Relaxed structures from a DFT study of the Σ5 (210)[001] symmetric tilt grain boundary in rutile TiO2

They can include metastable forms and reference structures, such as a clean host or a free molecule. Learned potentials proposed many of the starting structures, and made any amorphous part.

One form of the boundary (120 O and 60 Ti atoms), relaxed in r2SCAN:
180
Lattice="5.9061 0 0 2.953 10.2776 0 0.0019 4.0917 31.2667" pbc="T T T"
Ti 1.477 5.139 0
Ti 4.43 5.139 0
O 4.435 7.026 0.635
O 7.379 7.028 0.63
O 2.953 1.461 0.907
O 5.907 1.454 0.92
Ti 5.905 8.223 1.014
Ti 2.953 8.195 1.124
O 2.95 4.717 1.196
O 5.907 4.707 1.2
O 4.434 9.456 1.384
O 7.381 9.46 1.378
Ti 1.469 1.034 2.047
Ti 4.439 1.022 2.034
O 1.478 2.889 2.775
O 4.423 2.891 2.764
O 2.944 7.67 2.892
O 5.922 7.675 2.882
Ti 2.963 4.13 3.129
Ti 5.896 4.097 3.093
O 2.955 0.559 3.296
O 5.909 0.582 3.309
O 1.47 5.341 3.43
O 4.431 5.356 3.383
Ti 7.329 7.149 4.147
Ti 4.496 7.176 4.107
O 4.412 9.048 4.833
O 7.414 9.046 4.888
O 2.983 3.73 5.049
O 5.844 3.708 5.041
Ti 5.913 10.226 5.093
Ti 2.942 10.305 5.122
O 2.968 6.647 5.244
O 5.899 6.761 5.193
O 4.429 1.238 5.514
O 1.502 1.193 5.552
Ti 1.457 3.512 6.195
Ti 4.472 2.975 6.342
Ti 3.112 6.14 7.039
O 2.824 2.5 7.224
O 6.045 2.565 7.231
O 5.795 9.911 7.201
O 1.602 4.952 7.327
O 3.086 10.092 7.283
O 4.307 4.782 7.431
O 4.301 7.634 7.378
O 7.531 7.694 7.377
Ti 4.612 11.263 7.581
Ti 5.948 8.122 8.257
Ti 2.946 8.655 8.422
O 2.975 6.336 9.064
O 5.907 6.376 9.098
O 1.495 1.509 9.363
O 4.42 1.625 9.418
Ti 4.435 5.065 9.474
Ti 1.459 5.175 9.498
O 7.322 8.842 9.561
O 4.466 8.861 9.552
O 5.936 3.911 9.724
O 2.937 3.915 9.782
Ti 3.024 2.037 10.522
Ti 5.85 2.001 10.473
O 2.947 10.466 11.169
O 5.909 10.483 11.223
O 1.477 5.724 11.312
O 4.432 5.707 11.324
Ti 7.371 9.211 11.497
Ti 4.441 9.274 11.5
O 1.467 2.525 11.718
O 4.448 2.527 11.728
O 2.951 8.014 11.828
O 5.903 8.018 11.843
Ti 2.966 6.157 12.543
Ti 5.902 6.144 12.564
O 2.957 4.316 13.205
O 5.906 4.321 13.214
O 4.421 9.833 13.396
O 7.388 9.827 13.395
Ti 1.477 3.057 13.502
Ti 4.426 3.092 13.63
O 1.479 6.597 13.718
O 4.428 6.6 13.719
O 2.957 1.877 13.967
O 5.905 1.88 13.978
Ti 2.949 10.274 14.59
Ti 5.934 10.271 14.601
O 2.956 8.388 15.26
O 5.905 8.387 15.254
O 1.483 3.703 15.487
O 4.428 3.699 15.475
Ti 1.477 7.185 15.633
Ti 4.43 7.185 15.633
O 4.433 10.671 15.791
O 7.378 10.667 15.78
O 2.956 5.982 16.013
O 5.905 5.981 16.007
Ti 2.927 4.098 16.666
Ti 5.912 4.096 16.677
O 2.956 12.489 17.289
O 5.904 12.493 17.3
O 4.432 7.769 17.548
O 7.382 7.773 17.548
Ti 4.435 11.277 17.637
Ti 7.384 11.313 17.764
O 1.473 4.543 17.871
O 4.44 4.537 17.871
O 2.955 10.048 18.053
O 5.904 10.053 18.062
Ti 2.959 8.226 18.703
Ti 5.895 8.213 18.724
O 2.958 6.351 19.424
O 5.91 6.355 19.439
O 4.412 11.842 19.538
O 7.394 11.844 19.548
Ti 4.42 5.096 19.766
Ti 1.49 5.158 19.77
O 4.429 8.662 19.942
O 2.952 3.886 20.044
O 7.384 8.645 19.955
O 5.914 3.903 20.097
Ti 5.837 12.333 20.744
Ti 3.011 12.369 20.793
O 2.925 10.458 21.543
O 5.924 10.455 21.484
O 1.539 5.527 21.706
O 4.395 5.509 21.715
Ti 7.402 9.195 21.769
Ti 4.426 9.305 21.793
O 4.44 12.745 21.849
O 7.366 12.861 21.904
O 2.954 7.994 22.169
O 5.886 8.033 22.203
Ti 5.915 5.715 22.845
Ti 2.913 6.248 23.01
Ti 4.249 3.106 23.685
O 4.554 9.588 23.836
O 1.33 6.676 23.89
O 4.56 6.735 23.889
O 7.259 9.417 23.939
O 5.775 4.277 23.984
O 2.816 11.804 24.035
O 6.037 11.869 24.042
O 3.066 4.458 24.066
Ti 5.749 8.23 24.227
Ti 4.389 11.394 24.924
Ti 7.404 10.858 25.071
O 7.359 13.176 25.714
O 4.432 13.131 25.753
O 5.893 7.722 26.023
Ti 5.919 4.064 26.145
O 2.962 7.608 26.073
Ti 2.948 4.144 26.174
O 5.877 10.639 26.218
O 3.017 10.662 26.226
O 1.447 5.323 26.378
O 4.449 5.322 26.434
Ti 1.532 7.221 27.12
Ti 4.365 7.193 27.16
O 7.391 9.029 27.836
O 4.43 9.014 27.883
O 2.952 13.787 27.958
O 5.906 13.81 27.97
Ti 5.898 10.24 28.138
Ti 2.965 10.273 28.173
O 2.939 6.694 28.385
O 5.917 6.699 28.375
O 4.438 11.478 28.503
O 7.383 11.48 28.492
Ti 4.422 13.347 29.232
Ti 7.392 13.336 29.22
O 1.48 4.909 29.888
O 4.427 4.913 29.883
Ti 5.908 6.174 30.143
O 2.954 9.662 30.067
O 5.91 9.652 30.07
Ti 2.956 6.146 30.252
O 2.954 12.915 30.347
O 5.908 12.908 30.359
O 1.482 7.341 30.636
O 4.426 7.344 30.632

One form of the boundary (120 O and 60 Ti atoms), relaxed in r2SCAN:
180
Lattice="5.9061 0 0 0 10.2776 0 -2.8693 -4.084 31.2713" pbc="T T T"
Ti 0 0 0
Ti 2.953 0 0
O -0.001 6.795 0.145
O 2.956 6.792 0.159
O 1.479 1.203 0.378
O 4.427 1.203 0.375
Ti 1.456 3.088 1.034
Ti 4.433 3.086 1.039
O 1.483 4.97 1.662
O 4.426 4.972 1.659
O -0.001 9.689 1.913
O 2.953 9.695 1.913
Ti 2.954 6.17 2.004
Ti -0.001 6.165 2.131
O -0.005 2.645 2.239
O 2.957 2.645 2.238
O 1.479 7.411 2.423
O 4.429 7.412 2.422
Ti 1.48 9.249 3.07
Ti 4.41 9.236 3.091
O 1.47 0.832 3.791
O 4.433 0.832 3.806
O 0.003 5.62 3.914
O 2.966 5.62 3.906
Ti 2.94 2.033 4.134
Ti -0.01 2.082 4.131
O -0.002 8.815 4.318
O 2.954 8.801 4.306
O 1.474 3.3 4.412
O 4.434 3.281 4.465
Ti 1.544 5.1 5.1
Ti 4.372 5.126 5.17
O 1.449 7.007 5.898
O 4.451 7.004 5.864
O 0.038 1.672 6.089
O 2.887 1.665 6.067
Ti 0.015 8.262 6.118
O 2.949 4.719 6.216
Ti 2.943 8.165 6.185
O 0.024 4.602 6.275
O 1.477 -0.809 6.538
O 4.403 -0.845 6.559
Ti 4.392 1.488 7.21
Ti 1.416 0.936 7.375
Ti 0.195 4.099 8.058
O -0.168 0.466 8.24
O 3.103 7.884 8.195
O 3.079 0.492 8.263
O -0.1 8.053 8.308
O 1.379 2.732 8.437
O 4.579 2.917 8.353
O 1.397 5.634 8.401
O 4.635 5.613 8.411
Ti 4.316 -1.021 8.59
Ti 3.074 6.069 9.284
Ti 0.064 6.618 9.438
O 0.074 4.29 10.09
O 2.994 4.333 10.118
O 4.452 -0.532 10.387
O 1.522 -0.42 10.442
Ti 1.527 3.047 10.53
Ti 4.457 3.12 10.516
O 1.578 6.813 10.598
O 4.43 6.816 10.567
O 0.021 1.861 10.791
O 3.027 1.866 10.755
Ti 0.096 -0.004 11.483
Ti 2.929 -0.032 11.537
O 0.039 8.433 12.202
O 1.518 3.653 12.337
O 4.476 3.676 12.327
O 2.997 8.452 12.25
Ti 1.536 7.166 12.471
Ti 4.487 7.252 12.577
O 4.471 0.489 12.744
O 1.509 0.491 12.754
O 0.045 5.985 12.856
O 2.997 5.985 12.871
Ti 0.038 4.12 13.585
Ti 3.009 4.13 13.597
O 0.047 2.276 14.256
O 2.989 2.275 14.254
O 1.514 7.813 14.442
O 4.476 7.805 14.433
Ti 4.471 1.006 14.516
Ti 1.518 1.054 14.622
O 4.474 4.548 14.715
O 1.519 4.56 14.727
O 0.042 -0.154 15.007
O 2.992 -0.156 15.001
Ti 0.069 -2.037 15.648
Ti 2.968 8.231 15.623
O 2.994 6.348 16.264
O 0.044 6.35 16.27
O 1.517 1.633 16.545
O -1.438 1.646 16.557
Ti 1.519 5.14 16.65
O -1.439 -1.611 16.838
O 1.523 -1.619 16.829
Ti -1.435 5.188 16.755
O 0.048 3.918 17.017
O 2.99 3.917 17.015
Ti 0.028 2.064 17.674
Ti 2.999 2.073 17.686
O 0.04 0.209 18.401
O 2.992 0.209 18.416
O -1.434 5.705 18.527
O 1.528 5.703 18.517
Ti -1.45 -1.058 18.695
Ti 1.5 -0.973 18.801
O -1.439 2.518 18.944
O 1.518 2.54 18.934
O 0.04 -2.258 19.021
O 2.998 -2.24 19.069
Ti 0.108 6.226 19.734
Ti 2.94 6.197 19.788
O 0.01 4.328 20.516
O 3.016 4.333 20.48
O -1.393 -0.622 20.704
O 1.459 -0.619 20.674
Ti 1.51 3.146 20.741
Ti -1.421 3.074 20.756
O 1.515 6.614 20.829
O -1.415 6.726 20.884
O 0.042 1.861 21.154
O 2.963 1.903 21.182
Ti 2.973 -0.425 21.833
Ti -0.037 0.124 21.987
Ti -1.279 7.214 22.682
O 1.658 3.462 22.835
O -1.598 0.581 22.86
O 1.64 0.56 22.87
O -1.542 3.277 22.919
O 3.137 -1.859 22.964
O -0.042 5.701 23.009
O 3.205 5.727 23.031
O -0.066 -1.69 23.076
Ti 2.842 2.095 23.213
Ti 1.621 5.257 23.896
Ti -1.355 4.705 24.061
O -1.367 7.039 24.712
O 1.56 7.003 24.734
O 3.013 1.591 24.996
Ti 0.094 -1.971 25.086
O 0.088 1.474 25.055
Ti 3.022 -2.069 25.153
O 0.15 4.528 25.205
O 2.999 4.521 25.182
O -1.414 -0.81 25.408
O 1.588 -0.814 25.373
Ti -1.335 1.067 26.101
Ti 1.492 1.093 26.172
O -1.397 2.913 26.807
O 1.563 2.893 26.86
O 0.082 -2.608 26.965
O 3.039 -2.622 26.953
Ti 3.047 4.111 27.14
Ti 0.096 4.161 27.137
O 0.071 0.573 27.366
O 3.034 0.574 27.357
O -1.396 5.362 27.465
O 1.567 5.361 27.48
Ti 1.557 -3.055 28.202
Ti -1.373 -3.043 28.18
O -1.393 -1.218 28.849
O 1.557 -1.217 28.848
O 0.08 3.549 29.034
O 3.042 3.549 29.032
Ti 3.037 0.029 29.14
Ti 0.083 0.024 29.267
O 0.083 -3.501 29.358
O 3.038 -3.495 29.358
O -1.389 1.222 29.612
O 1.554 1.223 29.61
Ti -1.396 3.107 30.232
Ti 1.58 3.106 30.237
O -1.39 4.99 30.896
O 1.558 4.99 30.893
O 0.081 -0.598 31.113
O 3.038 -0.602 31.127

One form of the boundary (128 O and 64 Ti atoms), relaxed in r2SCAN:
192
Lattice="5.9061 0 0 2.953 10.2776 0 -0.0749 2.2339 34.0264" pbc="T T T"
Ti 0 0 0
Ti 2.953 0 0
O 2.952 1.889 0.626
O 5.906 1.888 0.628
Ti 1.476 3.123 0.876
Ti 4.43 3.126 0.879
O 4.431 6.561 0.875
O 7.381 6.56 0.876
O 4.43 9.868 1.217
O 7.382 9.878 1.199
O 2.953 4.282 1.428
O 5.905 4.28 1.432
Ti 2.952 6.099 2.17
Ti 5.907 6.11 2.183
O 2.955 8.032 2.708
O 5.904 8.031 2.713
O 1.484 2.448 2.936
O 4.42 2.446 2.934
Ti 4.421 9.236 3.062
Ti 7.389 9.202 3.184
O 4.425 5.725 3.277
O 7.387 5.715 3.271
O 2.96 10.462 3.496
O 5.898 10.462 3.512
Ti 2.952 2.053 4.014
Ti 5.905 2.087 4.011
O 2.955 3.853 4.83
O 5.899 3.862 4.764
O 4.42 8.621 4.969
O 7.393 8.641 4.985
Ti 4.419 5.031 5.339
O 1.466 1.615 5.39
O 4.437 1.605 5.365
Ti 1.477 5.028 5.351
O 5.923 6.325 5.477
O 2.937 6.284 5.551
Ti 5.849 8.106 6.139
Ti 3.032 8.088 6.248
O 2.955 10.004 6.932
O 5.905 10.009 6.901
Ti 4.43 0.935 7.018
Ti 1.472 0.977 7.061
O 1.318 4.579 7.089
O 4.566 4.618 7.079
O 4.451 7.739 7.294
O 7.39 7.678 7.437
O 2.964 1.978 7.844
O 5.884 1.997 7.864
Ti 5.882 4.423 8.329
Ti 7.303 7.262 9.233
O 6.017 5.951 9.357
O 1.351 3.387 9.534
O 4.544 3.447 9.522
Ti 3.007 2.495 9.679
O 2.801 8.807 9.724
O 6.003 8.778 9.705
O 2.762 6.073 9.785
O 1.478 0.815 9.898
O 4.35 0.96 10.026
Ti 5.986 2.015 9.966
Ti 4.379 9.202 10.608
Ti 7.309 9.589 10.949
O 7.283 7.434 11.402
Ti 2.928 6.188 11.536
O 4.426 7.44 11.454
O 5.896 2.62 11.745
O 2.917 2.726 11.682
Ti 5.851 6.266 12.024
O 2.954 9.831 12.015
O 5.814 9.819 12.031
O 1.423 5.005 12.124
O 4.407 4.997 12.073
Ti 1.481 3.208 12.887
Ti 4.364 3.152 12.89
O 4.391 1.307 13.545
O 1.446 1.318 13.59
O 5.866 6.826 13.745
O 2.913 6.876 13.769
Ti 5.862 10.334 13.933
Ti 2.948 10.408 13.889
O 2.934 3.614 14.057
O 5.866 3.644 14.061
O 7.339 9.145 14.288
O 4.393 9.153 14.309
Ti 7.408 7.304 14.937
Ti 4.321 7.269 14.956
O 1.438 5.412 15.593
O 4.396 5.417 15.597
O 2.908 10.97 15.816
O 5.876 10.966 15.819
Ti 5.883 4.21 15.898
Ti 2.915 4.205 16.089
O 2.912 7.697 16.157
O 5.867 7.707 16.155
O 1.436 2.995 16.346
O 4.398 2.995 16.356
Ti 4.397 1.127 16.996
Ti 4.387 11.385 17.03
O 4.386 9.516 17.67
O 7.348 9.517 17.68
O 2.917 4.805 17.871
O 5.872 4.815 17.869
Ti 5.869 8.306 17.938
Ti 2.902 8.301 18.129
O 2.908 1.545 18.207
O 5.877 1.542 18.211
O 4.389 7.094 18.43
O 7.347 7.099 18.433
Ti 1.376 5.208 19.09
Ti 4.463 5.243 19.07
O 1.445 3.366 19.738
O 4.392 3.358 19.717
O 2.918 8.868 19.966
O 5.85 8.898 19.969
Ti 5.836 2.103 20.137
Ti 2.923 2.177 20.094
O 5.871 5.635 20.258
O 2.919 5.685 20.281
O 7.339 11.194 20.437
O 4.393 11.205 20.481
Ti 7.303 9.304 21.14
Ti 4.421 9.359 21.136
O 7.361 7.506 21.903
O 2.97 2.693 21.995
O 5.83 2.681 22.011
Ti 2.933 6.246 22.003
O 4.377 7.515 21.954
O 5.867 9.785 22.344
O 2.889 9.892 22.282
Ti 5.856 6.323 22.49
O 1.501 5.078 22.624
O 4.358 5.072 22.572
Ti 1.475 2.923 23.077
Ti 4.405 3.309 23.419
O 4.434 11.551 24
Ti 2.799 10.497 24.06
O 7.306 11.696 24.129
O 6.022 6.438 24.241
O 2.781 3.734 24.322
O 5.983 3.704 24.302
Ti 5.777 10.017 24.348
O 4.24 9.065 24.505
O 7.433 9.125 24.492
O 2.767 6.56 24.67
Ti 1.482 5.25 24.793
Ti 2.902 8.088 25.698
O 2.9 10.515 26.162
O 5.82 10.534 26.182
O 1.394 4.834 26.589
O 4.333 4.772 26.732
O 4.219 7.894 26.948
O 7.466 7.933 26.937
Ti 7.313 11.535 26.966
Ti 4.354 11.576 27.009
O 2.879 2.503 27.126
O 5.829 2.507 27.094
Ti 5.752 4.424 27.779
Ti 2.935 4.406 27.887
O 2.862 6.187 28.55
O 5.847 6.228 28.475
O 7.318 10.897 28.636
Ti 4.365 7.481 28.687
Ti 7.307 7.484 28.676
O 4.347 10.907 28.661
O 1.392 3.871 29.041
O 4.364 3.891 29.057
O 5.829 8.659 29.197
O 2.885 8.65 29.263
Ti 2.879 10.425 30.016
Ti 5.832 10.458 30.013
O 2.886 2.05 30.514
O 5.824 2.049 30.53
O 4.359 6.787 30.749
Ti 1.395 3.31 30.842
O 1.397 6.796 30.756
Ti 4.363 3.276 30.964
O 4.365 10.065 31.092
O 7.3 10.063 31.09
O 2.88 4.481 31.314
O 5.829 4.48 31.318
Ti 2.877 6.402 31.843
Ti 5.832 6.412 31.856
O 2.879 8.231 32.594
O 5.831 8.23 32.598
O 1.402 2.634 32.828
O 4.354 2.643 32.81
Ti 4.354 9.386 33.147
Ti 7.309 9.388 33.15
O 1.403 5.952 33.15
O 4.353 5.951 33.151
O 2.878 10.624 33.398
O 5.832 10.623 33.4

One form of the boundary (64 O and 32 Ti atoms), relaxed in r2SCAN:
96
Lattice="2.953 0 0 0 10.2776 0 0 4.9445 33.8917" pbc="T T T"
Ti 1.477 5.139 0
O 1.477 1.67 0.138
O 0 6.345 0.39
Ti 0 8.257 0.959
O 0 10.086 1.641
O 1.477 4.545 1.903
Ti 1.477 0.969 2.201
O 1.477 7.778 2.285
O 0 2.234 2.438
Ti 0 4.078 3.083
O 0 5.942 3.853
O 1.477 10.654 3.91
Ti 1.477 7.206 4.025
O 1.477 3.654 4.282
O 0 8.324 4.598
Ti 0 10.192 5.287
O 0 1.87 5.808
Ti 1.477 3.077 6.154
O 1.477 9.899 6.322
O 1.477 6.622 6.413
O 0 4.299 6.539
Ti 0 6.105 7.349
O 1.477 2.369 8.045
O 0 7.904 8.514
Ti 0 1.387 8.852
O 0 5.274 8.931
O 1.477 10.39 9.035
Ti 1.477 8.485 9.615
O 0 2.053 10.517
O 1.477 6.787 10.538
Ti 0 5.527 10.754
O 0 9.029 10.856
O 1.477 4.298 11.153
Ti 1.477 2.491 11.884
O 1.477 10.862 12.355
O 0 6.134 12.715
Ti 0 9.597 12.655
O 0 2.846 12.978
O 1.477 8.452 13.169
Ti 1.477 6.564 13.857
O 1.477 4.683 14.518
O 0 10.283 14.662
Ti 0 3.536 15.037
O 0 6.994 15.083
O 1.477 2.284 15.282
Ti 1.477 10.646 15.798
O 1.477 8.822 16.529
O 0 4.124 16.808
Ti 0 7.611 16.946
O 0 11.098 17.083
O 1.477 6.4 17.363
Ti 1.477 4.576 18.094
O 1.477 12.938 18.61
O 0 8.228 18.809
Ti 0 11.687 18.854
O 0 4.939 19.23
O 1.477 10.539 19.374
Ti 1.477 8.658 20.034
O 1.477 6.77 20.723
O 0 12.377 20.914
Ti 0 5.626 21.236
O 0 9.088 21.176
O 1.477 4.36 21.537
Ti 1.477 12.731 22.007
O 1.477 10.924 22.739
O 0 6.193 23.035
Ti 0 9.695 23.138
O 1.477 8.435 23.354
O 0 13.169 23.374
Ti 1.477 6.737 24.277
O 1.477 4.833 24.857
O 0 9.949 24.961
Ti 0 13.835 25.039
O 0 7.318 25.378
O 1.477 12.853 25.847
Ti 0 9.117 26.543
O 0 10.923 27.352
O 1.477 8.6 27.478
O 1.477 5.323 27.57
Ti 1.477 12.145 27.738
O 0 13.352 28.084
Ti 0 5.031 28.605
O 0 6.898 29.294
O 1.477 11.568 29.61
Ti 1.477 8.016 29.867
O 1.477 4.568 29.982
O 0 9.28 30.038
Ti 0 11.144 30.808
O 0 12.989 31.453
O 1.477 7.444 31.607
Ti 1.477 14.253 31.691
O 1.477 10.677 31.989
O 0 5.136 32.251
Ti 0 6.965 32.933
O 0 8.877 33.501
O 1.477 13.552 33.754

One form of the boundary (64 O and 32 Ti atoms), relaxed in r2SCAN:
96
Lattice="2.953 0 0 0 10.2776 -0.0002 0.0307 3.4822 33.901" pbc="T T T"
Ti 1.477 5.139 0
O 1.476 7.012 0.656
O 2.953 1.445 0.84
Ti 2.952 8.249 0.933
O 2.953 4.724 1.215
O 1.476 9.418 1.431
Ti 1.475 1.005 2.118
O 1.478 2.9 2.723
O 2.953 7.585 2.965
Ti 2.951 4.102 3.136
O 2.952 0.586 3.207
O 1.478 5.323 3.525
Ti 1.476 7.235 4.068
O 1.472 9.025 4.79
O 2.957 3.504 5.025
Ti 2.944 10.262 5.222
O 1.472 1.24 5.362
O 2.954 6.772 5.41
Ti 1.397 2.989 6.222
O 1.481 4.86 6.894
O 2.938 10.036 7.011
Ti 2.956 6.128 7.094
O 0.013 2.379 7.379
O 1.483 7.131 7.873
Ti 0.013 10.974 8.56
O 0.019 9.131 9.367
O 1.493 1.17 9.515
O 1.493 4.48 9.648
Ti 1.457 7.911 9.743
O 0.015 6.719 10.127
Ti 0.016 4.776 10.696
O 0.016 2.874 11.339
O 1.491 8.494 11.627
Ti 1.492 1.763 11.901
O 1.493 5.219 12.06
O 0.016 10.775 12.071
Ti 0.013 8.889 12.806
O 0.015 7.08 13.486
O 1.492 2.338 13.654
Ti 1.49 5.825 13.807
O 1.491 9.385 14.002
O 0.016 4.625 14.301
Ti 0.015 2.809 14.952
O 0.016 11.184 15.513
O 1.492 6.471 15.758
Ti 1.49 9.949 15.85
O 1.492 3.15 16.093
O 0.015 8.786 16.295
Ti 0.015 6.88 16.951
O 2.969 4.974 17.606
O 1.492 10.609 17.809
Ti 1.494 3.81 18.051
O 1.492 7.288 18.143
O 2.968 2.575 18.388
Ti 2.969 10.95 18.949
O 2.968 9.134 19.6
O 1.493 4.375 19.899
Ti 1.494 7.935 20.094
O 1.492 11.421 20.247
O 2.969 6.679 20.415
Ti 2.971 4.87 21.095
O 2.968 2.984 21.83
O 1.491 8.54 21.841
Ti 1.492 11.996 22
O 1.493 5.265 22.274
O 2.968 10.885 22.562
Ti 2.968 8.983 23.205
O 2.969 7.04 23.774
Ti 1.527 5.848 24.158
O 1.491 9.279 24.253
O 1.491 12.59 24.386
O 2.965 4.628 24.535
Ti 2.971 2.786 25.341
O 1.5 6.628 26.028
O 2.971 11.38 26.522
Ti 0.028 7.631 26.808
O 0.046 3.723 26.89
O 1.503 8.899 27.007
Ti 1.587 10.77 27.679
O 0.03 6.987 28.491
O 1.512 12.519 28.539
Ti 0.04 3.497 28.679
O 0.027 10.256 28.876
O 1.512 4.735 29.111
Ti 1.508 6.525 29.834
O 1.506 8.437 30.376
O 0.032 13.173 30.694
Ti 0.033 9.657 30.765
O 0.031 6.174 30.936
O 1.506 10.859 31.178
Ti 1.509 12.755 31.783
O 1.508 4.341 32.47
O 0.031 9.035 32.686
Ti 0.032 5.511 32.968
O 0.031 12.314 33.061
O 1.508 6.747 33.245
